Relaxed structures from a DFT study of Zr(NEtMe)4 adsorbed on Si(111), with one H on each top Si atom

They can include metastable forms and reference structures, such as a clean host or a free molecule. Learned potentials proposed many of the starting structures, and made any amorphous part.

A slab (C12H56N4Si72Zr), relaxed in r2SCAN+rVV10 with the first 36 atoms held:
145
Lattice="13.3149 0 0 -6.6574 11.531 0 0 0 34" pbc="T T F"
H 4.438 0 5
H 11.096 0 5
H 1.11 1.922 5
H 7.767 1.922 5
H -2.219 3.844 5
H 4.438 3.844 5
H 1.11 5.766 5
H 7.767 5.766 5
H -2.219 7.687 5
H 4.438 7.687 5
H -5.548 9.609 5
H 1.11 9.609 5
Si 4.438 0 6.496
Si 11.096 0 6.496
Si 1.11 1.922 6.496
Si 7.767 1.922 6.496
Si -2.219 3.844 6.496
Si 4.438 3.844 6.496
Si 1.11 5.766 6.496
Si 7.767 5.766 6.496
Si -2.219 7.687 6.496
Si 4.438 7.687 6.496
Si -5.548 9.609 6.496
Si 1.11 9.609 6.496
Si 0 0 7.28
Si 6.657 0 7.28
Si 3.329 1.922 7.28
Si 9.986 1.922 7.28
Si 0 3.844 7.28
Si 6.657 3.844 7.28
Si -3.329 5.766 7.28
Si 3.329 5.766 7.28
Si 0 7.687 7.28
Si 6.657 7.687 7.28
Si -3.329 9.609 7.28
Si 3.329 9.609 7.28
Si 0.003 0.001 9.631
Si 6.657 0.002 9.63
Si 3.328 1.919 9.632
Si 9.984 1.921 9.628
Si 0.003 3.843 9.629
Si 6.656 3.843 9.629
Si 3.327 5.764 9.63
Si 9.984 5.764 9.626
Si 0.002 7.689 9.626
Si 6.66 7.69 9.626
Si -3.331 9.613 9.632
Si 3.328 9.609 9.629
Si 2.218 0.002 10.436
Si 8.876 -0.001 10.417
Si 5.547 1.922 10.421
Si 12.203 1.922 10.411
Si 2.222 3.84 10.423
Si 8.875 3.843 10.415
Si -1.11 5.768 10.401
Si 5.55 5.77 10.405
Si -4.436 7.688 10.412
Si 2.22 7.687 10.418
Si -1.109 9.609 10.412
Si 5.548 9.611 10.411
Si -1.109 5.772 12.745
Si 2.215 0.005 12.799
Si -1.112 1.924 12.76
Si 5.548 1.923 12.776
Si 2.221 3.838 12.778
Si 8.874 3.844 12.767
Si 5.552 5.774 12.751
Si -4.435 7.686 12.762
Si 2.219 7.684 12.772
Si -1.108 9.609 12.761
Si 5.547 9.608 12.76
Si 2.22 11.528 12.769
Si 11.099 0 13.523
Si 7.769 1.92 13.531
Si -2.216 3.855 13.507
Si 4.45 3.859 13.524
Si 1.103 5.76 13.516
Si 7.766 5.768 13.525
Si -2.216 7.687 13.523
Si 4.44 7.688 13.527
Si 1.108 9.607 13.53
Si 7.763 9.6 13.528
Si -2.212 11.527 13.539
Si 1.094 1.929 13.553
H 7.769 1.918 15.028
H 1.022 1.962 15.049
H -2.2 3.893 14.999
H 4.495 3.906 15.016
H 1.076 5.743 15.007
H 7.76 5.769 15.022
H -2.211 7.68 15.02
H 4.452 7.687 15.023
H 1.103 9.607 15.027
H 7.746 9.566 15.022
H -2.174 11.499 15.033
H 4.447 11.521 15.02
H 3.227 2.087 15.877
H 2.008 0.019 16.095
H 9.546 3.18 16.648
H 3.013 5.505 16.579
H -1.341 2.793 16.751
H -0.039 6.255 16.826
H 2.128 6.993 16.917
H 11.119 1.28 16.993
C 3.159 2.191 16.973
C 1.927 0.168 17.186
H 3.192 3.262 17.193
H 6.44 11.404 17.223
H 4.067 1.73 17.392
C 2.746 6.213 17.366
N 1.955 1.581 17.492
C 11.329 2.254 17.469
H -1.173 5.103 17.52
H 7.386 9.932 17.488
C 10.017 3.02 17.621
H -3.834 11.214 17.611
C -0.268 5.677 17.733
H 3.661 6.686 17.73
C -5.976 11.002 17.698
H 10.186 3.991 18.091
N 0.809 4.795 18.128
H 9.312 2.463 18.24
C 2.018 5.509 18.51
H -0.513 6.402 18.525
Zr 0.681 2.773 18.617
N 12.07 2.068 18.701
H -6.082 11.128 18.779
H 2.71 4.795 18.98
H 11.151 0.243 19.233
H 1.784 6.255 19.29
C 11.408 1.223 19.667
H 10.479 1.663 20.053
H 2.835 0.983 20.259
H 12.068 1.048 20.519
N 1.42 2.491 20.507
C 2.454 1.639 21.045
H -0.108 3.816 21.006
H 3.307 2.2 21.449
C 0.729 3.297 21.501
H 2.059 5.006 21.478
H 2.067 1.006 21.859
C 1.596 4.337 22.206
H 0.264 2.641 22.257
H 2.389 3.864 22.786
H 0.995 4.936 22.893

A slab (C12H56N4Si72Zr), relaxed in r2SCAN+rVV10 with the first 36 atoms held:
145
Lattice="13.3149 0 0 -6.6574 11.531 0 0 0 34" pbc="T T F"
H 4.438 0 5
H 11.096 0 5
H 1.11 1.922 5
H 7.767 1.922 5
H -2.219 3.844 5
H 4.438 3.844 5
H 1.11 5.766 5
H 7.767 5.766 5
H -2.219 7.687 5
H 4.438 7.687 5
H -5.548 9.609 5
H 1.11 9.609 5
Si 4.438 0 6.496
Si 11.096 0 6.496
Si 1.11 1.922 6.496
Si 7.767 1.922 6.496
Si -2.219 3.844 6.496
Si 4.438 3.844 6.496
Si 1.11 5.766 6.496
Si 7.767 5.766 6.496
Si -2.219 7.687 6.496
Si 4.438 7.687 6.496
Si -5.548 9.609 6.496
Si 1.11 9.609 6.496
Si 0 0 7.28
Si 6.657 0 7.28
Si 3.329 1.922 7.28
Si 9.986 1.922 7.28
Si 0 3.844 7.28
Si 6.657 3.844 7.28
Si -3.329 5.766 7.28
Si 3.329 5.766 7.28
Si 0 7.687 7.28
Si 6.657 7.687 7.28
Si -3.329 9.609 7.28
Si 3.329 9.609 7.28
Si 6.657 -0.001 9.626
Si 3.325 1.921 9.627
Si 9.985 1.924 9.63
Si 0 3.844 9.63
Si 6.661 3.843 9.631
Si 3.329 5.764 9.628
Si 9.985 5.76 9.631
Si 0 7.685 9.629
Si 6.657 7.687 9.63
Si -3.329 9.608 9.628
Si 3.331 9.607 9.627
Si 6.658 11.528 9.628
Si -1.109 1.919 10.409
Si 5.545 1.922 10.405
Si 2.219 3.844 10.418
Si 8.877 3.841 10.438
Si -1.111 5.765 10.418
Si 5.548 5.765 10.412
Si -4.436 7.684 10.412
Si 2.22 7.687 10.412
Si -1.109 9.609 10.412
Si 5.548 9.608 10.421
Si -4.439 11.529 10.416
Si 2.219 11.529 10.405
Si 5.542 1.919 12.751
Si 12.206 1.917 12.756
Si 2.221 3.843 12.772
Si 8.881 3.838 12.802
Si -1.111 5.763 12.77
Si 5.548 5.765 12.761
Si -4.436 7.683 12.761
Si 2.221 7.687 12.761
Si -1.108 9.61 12.762
Si 5.546 9.61 12.776
Si -4.439 11.526 12.768
Si 2.218 11.525 12.751
Si 4.439 -0.001 13.525
Si 11.088 0.004 13.525
Si 1.107 1.919 13.522
Si 7.755 1.904 13.518
Si -2.201 3.835 13.543
Si 4.444 3.842 13.525
Si 1.11 5.769 13.523
Si 7.763 5.77 13.534
Si -2.217 7.691 13.526
Si 4.438 7.684 13.53
Si 1.111 9.608 13.523
Si 7.77 9.601 13.526
H 4.444 0.005 15.021
H 11.062 0.021 15.02
H 7.712 1.843 15.009
H 1.099 1.922 15.016
H -2.135 3.804 15.038
H 4.463 3.838 15.021
H 1.111 5.79 15.017
H 7.734 5.807 15.029
H -2.212 7.712 15.021
H 4.434 7.678 15.026
H -5.53 9.58 15.019
H 1.115 9.613 15.019
H 8.993 3.809 15.849
H 2.231 3.86 16.293
H -3.002 5.73 16.257
H 0.032 0.257 16.366
H -0.179 3.848 16.805
H 9.163 2.391 16.863
C 9.016 3.477 16.901
H 6.856 3.302 16.977
H 5.815 10.383 16.985
C 6.604 11.104 17.213
C 1.901 3.706 17.322
H 0.543 5.379 17.279
C -3.065 5.508 17.334
H -5.773 10.551 17.304
H 3.703 11.441 17.424
H 1.893 2.632 17.521
C 7.663 3.776 17.541
C 0.514 4.305 17.534
N 10.147 4.082 17.573
H 7.461 4.849 17.566
H 9.394 6.075 17.729
H -2.164 5.913 17.806
H 2.638 4.172 17.978
C 10.545 0.373 18.404
C 12.971 0.345 18.497
N 11.767 1.148 18.46
H 9.674 1.011 18.616
H 7.634 3.402 18.567
H 0.499 1.008 18.715
Zr 11.478 3.149 18.861
N -0.03 4.122 18.87
H 3.88 11.102 19.159
H 6.256 11.159 19.335
H 0.824 5.888 19.657
C 0.698 4.822 19.903
H 1.701 4.408 20.073
H 9.588 5.059 20.137
N 10.757 3.429 20.781
H 0.151 4.758 20.845
C 9.816 4.502 21.049
H 11.71 0.835 21.13
H -0.297 2.005 21.339
H 8.864 4.121 21.449
C 12.1 1.612 21.789
H 10.216 5.212 21.788
C 11.081 2.716 22
H 10.166 2.29 22.447
H 12.369 1.153 22.742
H -1.846 3.431 22.746

A slab (C12H56N4Si72Zr), relaxed in r2SCAN+rVV10 with the first 36 atoms held:
145
Lattice="13.3149 0 0 -6.6574 11.531 0 0 0 34" pbc="T T F"
H 4.438 0 5
H 11.096 0 5
H 1.11 1.922 5
H 7.767 1.922 5
H -2.219 3.844 5
H 4.438 3.844 5
H 1.11 5.766 5
H 7.767 5.766 5
H -2.219 7.687 5
H 4.438 7.687 5
H -5.548 9.609 5
H 1.11 9.609 5
Si 4.438 0 6.496
Si 11.096 0 6.496
Si 1.11 1.922 6.496
Si 7.767 1.922 6.496
Si -2.219 3.844 6.496
Si 4.438 3.844 6.496
Si 1.11 5.766 6.496
Si 7.767 5.766 6.496
Si -2.219 7.687 6.496
Si 4.438 7.687 6.496
Si -5.548 9.609 6.496
Si 1.11 9.609 6.496
Si 0 0 7.28
Si 6.657 0 7.28
Si 3.329 1.922 7.28
Si 9.986 1.922 7.28
Si 0 3.844 7.28
Si 6.657 3.844 7.28
Si -3.329 5.766 7.28
Si 3.329 5.766 7.28
Si 0 7.687 7.28
Si 6.657 7.687 7.28
Si -3.329 9.609 7.28
Si 3.329 9.609 7.28
Si 0.002 0.002 9.626
Si 3.329 1.922 9.63
Si 9.985 1.916 9.629
Si 0.002 3.844 9.628
Si 6.655 3.846 9.632
Si 3.331 5.764 9.634
Si 9.985 5.761 9.624
Si 0.004 7.687 9.63
Si 6.655 7.684 9.63
Si -3.33 9.609 9.626
Si 3.327 9.606 9.631
Si 0.001 11.53 9.628
Si 2.22 0 10.417
Si -1.109 1.923 10.412
Si 5.549 1.921 10.413
Si 2.22 3.843 10.422
Si 8.876 3.839 10.411
Si -1.111 5.765 10.407
Si 5.546 5.766 10.435
Si 2.222 7.683 10.429
Si 8.877 7.684 10.404
Si -1.112 9.608 10.409
Si 5.55 9.613 10.406
Si 2.218 11.527 10.422
Si -1.11 1.922 12.762
Si 5.548 1.921 12.763
Si 2.219 3.84 12.777
Si 8.879 3.836 12.759
Si -1.113 5.764 12.754
Si 5.545 5.771 12.797
Si -4.435 7.679 12.75
Si 2.226 7.681 12.787
Si -1.114 9.607 12.757
Si 5.551 9.614 12.752
Si -4.436 11.528 12.77
Si 2.216 11.523 12.778
Si 11.099 0.001 13.523
Si 1.106 1.917 13.532
Si 7.766 1.919 13.528
Si -2.218 3.844 13.523
Si 4.439 3.836 13.541
Si 1.097 5.76 13.531
Si 7.778 5.76 13.521
Si -2.22 7.685 13.52
Si 1.098 9.598 13.528
Si 7.771 9.598 13.511
Si -2.216 11.529 13.527
Si 4.449 7.71 13.552
H 11.109 0.012 15.017
H 1.098 1.916 15.029
H 7.761 1.932 15.025
H -2.216 3.847 15.019
H 4.441 3.795 15.035
H 1.043 5.746 15.024
H 7.82 5.759 15.015
H -2.223 7.685 15.017
H 4.491 7.802 15.046
H 1.058 9.581 15.022
H 7.786 9.567 15.004
H -2.213 11.526 15.024
H 3.33 6.063 15.882
H 5.681 5.94 16.114
H 3.076 9.948 16.551
H 6.143 9.967 16.554
H 1.962 11.315 16.603
H -5.087 11.303 16.764
C 3.251 6.232 16.969
H 12.451 0.063 17.116
H 7.017 7.793 17.102
C 5.621 6.139 17.199
H 2.352 6.825 17.151
C 2.559 10.643 17.223
H 3.107 5.237 17.423
C 6.267 10.64 17.409
H 7.766 6.235 17.463
N 4.423 6.904 17.483
C 6.886 6.853 17.645
H 0.867 9.388 17.648
H 5.567 5.144 17.676
C -5.561 10.882 17.654
H 3.317 11.236 17.738
H -5.056 9.945 17.903
C 1.676 9.894 18.204
H 1.256 0.051 18.475
N 5.566 10.071 18.537
H 6.865 7.071 18.72
Zr 4.408 8.419 18.915
H 1.172 10.616 18.869
N 2.402 8.911 18.985
H 11.621 0.411 19.342
H 0.713 7.678 19.319
C 5.404 10.982 19.654
C 1.51 8.195 19.876
H 3.893 5.824 20.136
H 6.342 11.198 20.183
H 4.719 10.554 20.405
H 2.052 7.445 20.457
H 1.019 8.87 20.594
N 4.967 7.538 20.698
C 4.479 6.203 20.981
H 5.308 5.496 21.142
H 6.412 8.914 21.279
C 5.922 8.02 21.678
H 6.72 7.27 21.818
H 3.832 6.157 21.868
H 4.535 9.116 22.928
C 5.309 8.353 23.036
H 4.854 7.474 23.496
H 6.072 8.728 23.723

A slab (C12H56N4Si72Zr), relaxed in r2SCAN+rVV10 with the first 36 atoms held:
145
Lattice="13.3149 0 0 -6.6574 11.531 0 0 0 34" pbc="T T F"
H 4.438 0 5
H 11.096 0 5
H 1.11 1.922 5
H 7.767 1.922 5
H -2.219 3.844 5
H 4.438 3.844 5
H 1.11 5.766 5
H 7.767 5.766 5
H -2.219 7.687 5
H 4.438 7.687 5
H -5.548 9.609 5
H 1.11 9.609 5
Si 4.438 0 6.496
Si 11.096 0 6.496
Si 1.11 1.922 6.496
Si 7.767 1.922 6.496
Si -2.219 3.844 6.496
Si 4.438 3.844 6.496
Si 1.11 5.766 6.496
Si 7.767 5.766 6.496
Si -2.219 7.687 6.496
Si 4.438 7.687 6.496
Si -5.548 9.609 6.496
Si 1.11 9.609 6.496
Si 0 0 7.28
Si 6.657 0 7.28
Si 3.329 1.922 7.28
Si 9.986 1.922 7.28
Si 0 3.844 7.28
Si 6.657 3.844 7.28
Si -3.329 5.766 7.28
Si 3.329 5.766 7.28
Si 0 7.687 7.28
Si 6.657 7.687 7.28
Si -3.329 9.609 7.28
Si 3.329 9.609 7.28
Si 3.331 1.922 9.631
Si 9.983 1.92 9.627
Si 0.001 3.843 9.628
Si 6.655 3.842 9.629
Si -3.326 5.77 9.624
Si 3.329 5.764 9.628
Si -0.001 7.69 9.631
Si 6.656 7.685 9.629
Si -3.327 9.61 9.631
Si 3.328 9.61 9.629
Si -0.001 11.527 9.632
Si 6.655 11.53 9.627
Si 2.216 0.001 10.41
Si 8.875 -0.001 10.421
Si 5.551 1.917 10.423
Si 12.202 1.921 10.409
Si 2.219 3.844 10.417
Si 8.878 3.85 10.399
Si -1.108 5.766 10.412
Si 5.547 5.764 10.42
Si -4.439 7.688 10.411
Si 2.22 7.686 10.409
Si -1.11 9.609 10.433
Si 5.547 9.608 10.415
Si 8.882 3.854 12.742
Si 2.215 0.002 12.758
Si 8.877 0.001 12.776
Si 5.551 1.916 12.778
Si 12.2 1.921 12.758
Si 2.22 3.846 12.769
Si -1.108 5.765 12.762
Si 5.544 5.759 12.774
Si 2.221 7.687 12.757
Si 8.875 7.685 12.761
Si -1.114 9.612 12.794
Si 5.546 9.606 12.767
Si 4.423 0.004 13.545
Si 11.099 -0.001 13.529
Si 1.103 1.925 13.515
Si 7.782 1.941 13.516
Si -2.221 3.845 13.52
Si 4.438 3.833 13.534
Si 1.109 5.77 13.526
Si 7.767 5.764 13.525
Si -2.224 7.679 13.531
Si 4.436 7.684 13.53
Si -5.547 9.608 13.519
Si 1.116 9.603 13.536
H 4.352 0.025 15.042
H 11.106 0.003 15.026
H 1.085 1.931 15.009
H 7.841 2.003 15.006
H 4.438 3.795 15.026
H 11.085 3.842 15.016
H 1.102 5.785 15.022
H 7.779 5.756 15.021
H -2.24 7.654 15.027
H 4.429 7.688 15.027
H 1.155 9.571 15.03
H 7.771 9.598 15.015
H 6.554 0.148 15.764
H -1.294 9.617 16.186
H 2.37 4.021 16.366
H 2.256 0.479 16.551
H 6.438 3.548 16.678
C 6.496 0.346 16.847
H 4.437 4.944 16.887
H 6.515 1.432 16.971
H -5.278 10.588 17.107
H 0.653 0.668 17.271
H 1.744 2.689 17.345
C 2.451 3.521 17.345
C -1.332 9.861 17.264
H 0.76 11.472 17.295
C 1.598 0.106 17.353
H -3.449 9.44 17.43
N -1.348 11.299 17.435
N 3.811 3.077 17.605
C 6.154 3.934 17.66
C 4.671 4.245 17.708
H -0.391 9.462 17.682
H 6.739 4.838 17.845
H -2.396 8.067 17.784
C -2.508 9.147 17.898
H 2.104 4.244 18.101
Zr 4.049 1.127 18.372
H 6.435 3.197 18.418
H 4.439 4.802 18.634
N 2.219 0.241 18.655
H -2.579 9.373 18.965
H -5.308 10.051 19.461
C -5.218 11.128 19.687
H -6.248 11.522 19.674
H -0.357 11.27 20.122
N 4.978 1.352 20.183
H 5.855 3.969 20.527
H 3.594 2.86 20.562
C 6.038 0.568 20.781
H 6.951 1.152 20.958
C 4.459 2.394 21.056
H -3.602 10.939 21.111
C -4.628 11.312 21.07
H 2.048 0.836 21.347
C 5.457 3.49 21.423
H 5.727 0.15 21.751
H -5.221 10.775 21.812
H 4.072 1.941 21.984
H 6.294 3.092 21.998
H 4.971 4.253 22.033

The free adsorbate (C12H32N4Zr), relaxed in r2SCAN+rVV10:
49
C12H32N4Zr
Zr 0.037 -0.145 -0.068
C 2.019 3.266 -1.468
C 1.423 2.552 -0.256
N 0.163 1.877 -0.513
C -0.912 2.787 -0.844
H 2.119 2.582 -2.313
H 1.39 4.099 -1.785
H 3.005 3.67 -1.229
H 1.304 3.285 0.561
H 2.146 1.81 0.113
H -1.025 3.575 -0.082
H -0.765 3.289 -1.81
H -1.859 2.247 -0.9
C 0.863 1.378 3.51
C 0.045 0.288 2.823
N 0.765 -0.481 1.821
C 1.832 -1.295 2.351
H 1.27 2.07 2.771
H 1.695 0.954 4.075
H 0.243 1.943 4.209
H -0.374 -0.389 3.587
H -0.827 0.759 2.34
H 2.657 -0.704 2.772
H 2.25 -1.917 1.557
H 1.471 -1.961 3.15
C -3.874 0.108 -1.354
C -2.541 -0.636 -1.363
N -1.919 -0.783 -0.06
C -2.661 -1.608 0.863
H -3.774 1.079 -0.867
H -4.634 -0.461 -0.816
H -4.236 0.264 -2.372
H -2.69 -1.623 -1.837
H -1.842 -0.093 -2.024
H -2.075 -1.767 1.77
H -2.887 -2.597 0.433
H -3.617 -1.158 1.162
C 0.119 -3.399 -0.777
C 1.222 -2.696 -1.549
N 1.272 -1.27 -1.293
C 2.371 -0.657 -2.013
H 0.162 -4.476 -0.944
H -0.867 -3.046 -1.083
H 0.219 -3.224 0.299
H 1.093 -2.887 -2.628
H 2.193 -3.146 -1.283
H 2.26 -0.764 -3.102
H 3.336 -1.11 -1.739
H 2.433 0.411 -1.796
